Relaxed structures: Fm-3m CaF2(111) on R-3m Ca2AsI(0001)

8 cells of CaF2(111) on 6 of Ca2AsI(0001), with [10-1] along [1-100]; the film is strained by −1.3% and −1.3% in the plane and +1.5% along its normal. The learned potential PET-MAD placed the film on the substrate, for up to three pairs of terminations. DFT then relaxed up to 6 Å on each side of the interface, with the rest of the substrate held and the rest of the film rigid, and the same atoms of each slab alone.

The interface (18 As, 84 Ca, 96 F and 18 I atoms), relaxed in r2SCAN+rVV10:
216
Lattice="-6.5579 -3.7862 0 6.5579 -11.3587 0 0 0 56" pbc="T T F"
I 4.244 -10.173 6.973
I 2.058 -6.387 6.973
I -0.128 -2.601 6.973
Ca 4.221 -7.662 8.986
Ca 2.035 -3.876 8.986
Ca -0.151 -0.089 8.986
Ca 2.301 -11.297 9.178
Ca 0.115 -7.511 9.178
Ca -2.071 -3.725 9.178
As -0.002 -12.624 10.406
As -2.188 -8.838 10.406
As -4.374 -5.052 10.406
As 2.182 -8.841 10.665
As -0.004 -5.055 10.665
As -2.19 -1.269 10.665
Ca -0.058 -10.132 11.931
Ca -2.244 -6.346 11.931
Ca -4.43 -2.56 11.931
Ca 4.423 -10.07 12.014
Ca 2.237 -6.284 12.014
Ca 0.051 -2.498 12.014
I 2.186 -11.359 14.223
I 0 -7.572 14.223
I 4.372 -7.572 14.223
I -2.186 -3.786 14.223
I 2.186 -3.786 14.223
I 0 0 14.223
Ca 0 -12.621 16.482
Ca -2.186 -8.835 16.482
Ca 2.186 -8.835 16.482
Ca -4.372 -5.048 16.482
Ca 0 -5.048 16.482
Ca -2.186 -1.262 16.482
As 0 -10.097 17.925
As 4.372 -10.097 17.925
As -2.186 -6.31 17.925
As 2.186 -6.31 17.925
As -4.372 -2.524 17.925
As 0 -2.524 17.925
Ca 2.186 -11.359 19.368
Ca 0 -7.572 19.368
Ca 4.372 -7.572 19.368
Ca -2.186 -3.786 19.368
Ca 2.186 -3.786 19.368
Ca 0 0 19.368
I 0 -12.621 21.627
I -2.186 -8.835 21.627
I 2.186 -8.835 21.627
I -4.372 -5.048 21.627
I 0 -5.048 21.627
I -2.186 -1.262 21.627
Ca 4.33 -10.126 23.829
Ca 2.14 -6.336 23.827
Ca -0.047 -2.545 23.828
Ca 0.052 -10.07 23.897
Ca -2.139 -6.278 23.896
Ca -4.323 -2.495 23.902
As -2.175 -11.357 25.168
As -4.367 -7.563 25.168
As -6.55 -3.781 25.173
As 2.188 -11.364 25.419
As -0.01 -7.577 25.402
As -2.194 -3.783 25.418
Ca -0.102 -12.681 26.635
Ca -2.293 -8.895 26.628
Ca -4.481 -5.109 26.639
Ca 2.32 -8.765 26.799
Ca 0.124 -4.96 26.8
Ca -2.043 -1.185 26.828
I 2.257 -6.263 28.733
I 4.527 -10.019 28.812
I 0.142 -2.431 28.826
F -0.568 -11.74 31.514
F -0.601 -8.005 31.499
F -3.844 -6.1 31.512
F -3.872 -2.314 31.455
F 2.626 -9.877 31.57
F -0.605 -4.249 31.569
F -0.581 -0.414 31.582
F 2.71 -6.091 31.758
Ca 4.872 -9.884 32.318
Ca -4.964 -4.208 32.346
Ca -1.678 -2.315 32.333
Ca 1.593 -11.775 32.368
Ca -1.67 -9.885 32.407
Ca 1.591 -7.993 32.394
Ca -1.689 -6.102 32.387
Ca 1.591 -4.2 32.374
F 0.515 -13.657 33.147
F 3.769 -11.792 33.143
F 0.49 -9.878 33.2
F -2.756 -7.959 33.196
F 3.813 -8.027 33.178
F 0.47 -6.118 33.188
F -2.796 -4.19 33.158
F 0.512 -2.319 33.154
F 1.597 -11.778 34.714
F -1.689 -9.886 34.733
F 4.883 -9.904 34.698
F 1.602 -7.993 34.725
F -1.692 -6.081 34.735
F -4.969 -4.205 34.701
F 1.592 -4.207 34.712
F -1.68 -2.312 34.693
Ca 0.5 -13.675 35.509
Ca 3.786 -11.781 35.506
Ca 0.504 -9.887 35.532
Ca -2.781 -7.988 35.528
Ca 3.787 -8.002 35.518
Ca 0.5 -6.097 35.525
Ca -2.781 -4.198 35.516
Ca 0.499 -2.311 35.513
F -0.589 -11.785 36.319
F 2.693 -9.891 36.32
F -0.591 -7.991 36.321
F -3.878 -6.094 36.32
F 2.687 -6.1 36.323
F -0.592 -4.198 36.321
F -3.87 -2.312 36.315
F -0.59 -0.424 36.319
F 0.501 -13.672 37.877
F 3.78 -11.779 37.877
F 0.501 -9.886 37.877
F -2.777 -7.992 37.877
F 3.78 -7.992 37.877
F 0.501 -6.099 37.877
F -2.777 -4.206 37.877
F 0.501 -2.313 37.877
Ca -0.591 -11.779 38.685
Ca 2.687 -9.886 38.685
Ca -0.591 -7.992 38.685
Ca -3.87 -6.099 38.685
Ca 2.687 -6.099 38.685
Ca -0.592 -4.206 38.685
Ca -3.871 -2.313 38.685
Ca -0.592 -0.42 38.685
F 1.594 -11.78 39.491
F -1.685 -9.887 39.491
F 4.873 -9.887 39.491
F 1.594 -7.994 39.491
F -1.685 -6.101 39.491
F -4.964 -4.208 39.491
F 1.594 -4.208 39.491
F -1.685 -2.315 39.491
F -0.592 -11.779 41.058
F 2.687 -9.886 41.058
F -0.592 -7.992 41.058
F -3.871 -6.099 41.058
F 2.687 -6.099 41.058
F -0.592 -4.206 41.058
F -3.87 -2.313 41.058
F -0.592 -0.42 41.058
Ca 1.594 -11.779 41.865
Ca -1.685 -9.886 41.865
Ca 4.873 -9.886 41.865
Ca 1.594 -7.992 41.865
Ca -1.685 -6.099 41.865
Ca -4.964 -4.206 41.865
Ca 1.594 -4.206 41.865
Ca -1.684 -2.313 41.865
F 0.501 -13.674 42.672
F 3.78 -11.78 42.672
F 0.501 -9.887 42.672
F -2.778 -7.994 42.672
F 3.78 -7.994 42.672
F 0.501 -6.101 42.672
F -2.778 -4.208 42.672
F 0.501 -2.315 42.672
F 1.594 -11.782 44.239
F -1.685 -9.889 44.239
F 4.873 -9.889 44.239
F 1.594 -7.995 44.239
F -1.685 -6.102 44.239
F -4.964 -4.209 44.239
F 1.594 -4.209 44.239
F -1.685 -2.316 44.239
Ca 0.498 -13.674 45.051
Ca 3.777 -11.781 45.051
Ca 0.498 -9.887 45.051
Ca -2.781 -7.994 45.051
Ca 3.777 -7.994 45.051
Ca 0.498 -6.101 45.051
Ca -2.781 -4.208 45.051
Ca 0.498 -2.315 45.051
F -0.592 -11.782 45.857
F 2.687 -9.889 45.857
F -0.592 -7.996 45.857
F -3.871 -6.103 45.857
F 2.687 -6.103 45.857
F -0.592 -4.21 45.857
F -3.871 -2.317 45.857
F -0.592 -0.424 45.857
F 0.505 -13.676 47.399
F 3.784 -11.783 47.399
F 0.505 -9.89 47.399
F -2.774 -7.996 47.399
F 3.784 -7.997 47.399
F 0.505 -6.103 47.399
F -2.774 -4.21 47.399
F 0.505 -2.317 47.399
Ca -0.59 -11.784 48.212
Ca 2.689 -9.891 48.212
Ca -0.59 -7.998 48.212
Ca -3.869 -6.105 48.212
Ca 2.689 -6.105 48.212
Ca -0.59 -4.212 48.212
Ca -3.869 -2.319 48.212
Ca -0.59 -0.425 48.212
F 1.597 -11.783 49.048
F -1.682 -9.89 49.048
F 4.876 -9.89 49.048
F 1.597 -7.997 49.048
F -1.682 -6.104 49.048
F -4.961 -4.211 49.048
F 1.597 -4.211 49.048
F -1.682 -2.318 49.048

The strained slab of Fm-3m CaF2(111) alone (48 Ca and 96 F atoms), relaxed in r2SCAN+rVV10:
144
Lattice="-6.5579 -3.7862 0 6.5579 -11.3587 0 0 0 30.72" pbc="T T F"
F -0.593 -11.779 6.613
F 2.687 -9.886 6.613
F -0.594 -7.993 6.614
F -3.872 -6.1 6.613
F 2.686 -6.1 6.613
F -0.593 -4.207 6.613
F -3.872 -2.313 6.613
F -0.593 -0.42 6.612
Ca 1.593 -11.779 7.435
Ca -1.687 -9.886 7.436
Ca 4.872 -9.886 7.435
Ca 1.593 -7.993 7.435
Ca -1.686 -6.1 7.435
Ca -4.965 -4.207 7.435
Ca 1.593 -4.207 7.435
Ca -1.686 -2.314 7.435
F 0.5 -13.672 8.245
F 3.779 -11.779 8.245
F 0.5 -9.886 8.245
F -2.78 -7.993 8.246
F 3.779 -7.994 8.245
F 0.499 -6.1 8.245
F -2.779 -4.206 8.245
F 0.499 -2.314 8.245
F 1.593 -11.78 9.787
F -1.686 -9.887 9.787
F 4.872 -9.887 9.787
F 1.592 -7.993 9.788
F -1.687 -6.1 9.787
F -4.966 -4.207 9.787
F 1.592 -4.207 9.787
F -1.687 -2.314 9.787
Ca 0.499 -13.673 10.595
Ca 3.778 -11.78 10.595
Ca 0.499 -9.887 10.596
Ca -2.78 -7.993 10.596
Ca 3.778 -7.994 10.596
Ca 0.499 -6.101 10.596
Ca -2.78 -4.207 10.596
Ca 0.499 -2.314 10.596
F -0.594 -11.78 11.401
F 2.685 -9.887 11.401
F -0.594 -7.994 11.401
F -3.873 -6.101 11.401
F 2.685 -6.1 11.401
F -0.594 -4.207 11.401
F -3.873 -2.314 11.401
F -0.594 -0.421 11.401
F 0.498 -13.674 12.962
F 3.777 -11.78 12.962
F 0.498 -9.887 12.962
F -2.781 -7.994 12.962
F 3.777 -7.994 12.962
F 0.498 -6.101 12.962
F -2.781 -4.208 12.962
F 0.498 -2.315 12.962
Ca -0.595 -11.78 13.769
Ca 2.684 -9.887 13.769
Ca -0.595 -7.994 13.769
Ca -3.874 -6.101 13.769
Ca 2.684 -6.101 13.769
Ca -0.595 -4.208 13.769
Ca -3.874 -2.315 13.769
Ca -0.595 -0.422 13.769
F 1.591 -11.782 14.576
F -1.688 -9.889 14.576
F 4.87 -9.889 14.576
F 1.591 -7.996 14.576
F -1.688 -6.103 14.576
F -4.967 -4.21 14.576
F 1.591 -4.21 14.576
F -1.688 -2.317 14.576
F -0.595 -11.78 16.142
F 2.684 -9.887 16.142
F -0.595 -7.994 16.142
F -3.874 -6.101 16.142
F 2.684 -6.101 16.142
F -0.595 -4.208 16.142
F -3.874 -2.315 16.142
F -0.595 -0.422 16.142
Ca 1.591 -11.78 16.95
Ca -1.688 -9.887 16.95
Ca 4.87 -9.887 16.95
Ca 1.591 -7.994 16.95
Ca -1.688 -6.101 16.95
Ca -4.967 -4.208 16.95
Ca 1.591 -4.208 16.95
Ca -1.688 -2.315 16.95
F 0.498 -13.675 17.756
F 3.777 -11.782 17.756
F 0.498 -9.889 17.756
F -2.781 -7.996 17.756
F 3.777 -7.996 17.756
F 0.498 -6.103 17.756
F -2.781 -4.21 17.756
F 0.498 -2.317 17.756
F 1.591 -11.783 19.324
F -1.688 -9.89 19.324
F 4.87 -9.89 19.324
F 1.591 -7.997 19.324
F -1.688 -6.104 19.324
F -4.967 -4.211 19.324
F 1.591 -4.211 19.324
F -1.688 -2.318 19.324
Ca 0.495 -13.675 20.136
Ca 3.774 -11.782 20.136
Ca 0.495 -9.889 20.136
Ca -2.784 -7.996 20.136
Ca 3.774 -7.996 20.136
Ca 0.495 -6.103 20.136
Ca -2.784 -4.21 20.136
Ca 0.495 -2.317 20.136
F -0.596 -11.784 20.942
F 2.684 -9.891 20.942
F -0.595 -7.998 20.942
F -3.874 -6.105 20.942
F 2.683 -6.105 20.942
F -0.596 -4.212 20.942
F -3.874 -2.319 20.942
F -0.596 -0.426 20.942
F 0.502 -13.678 22.484
F 3.781 -11.784 22.484
F 0.502 -9.891 22.484
F -2.777 -7.998 22.484
F 3.781 -7.998 22.484
F 0.502 -6.105 22.484
F -2.777 -4.212 22.484
F 0.502 -2.319 22.484
Ca -0.593 -11.786 23.297
Ca 2.686 -9.893 23.297
Ca -0.593 -8 23.297
Ca -3.872 -6.107 23.297
Ca 2.686 -6.107 23.297
Ca -0.593 -4.213 23.297
Ca -3.872 -2.32 23.297
Ca -0.593 -0.427 23.297
F 1.594 -11.785 24.132
F -1.685 -9.892 24.132
F 4.873 -9.892 24.132
F 1.594 -7.999 24.132
F -1.685 -6.106 24.132
F -4.964 -4.212 24.132
F 1.594 -4.212 24.132
F -1.685 -2.319 24.132
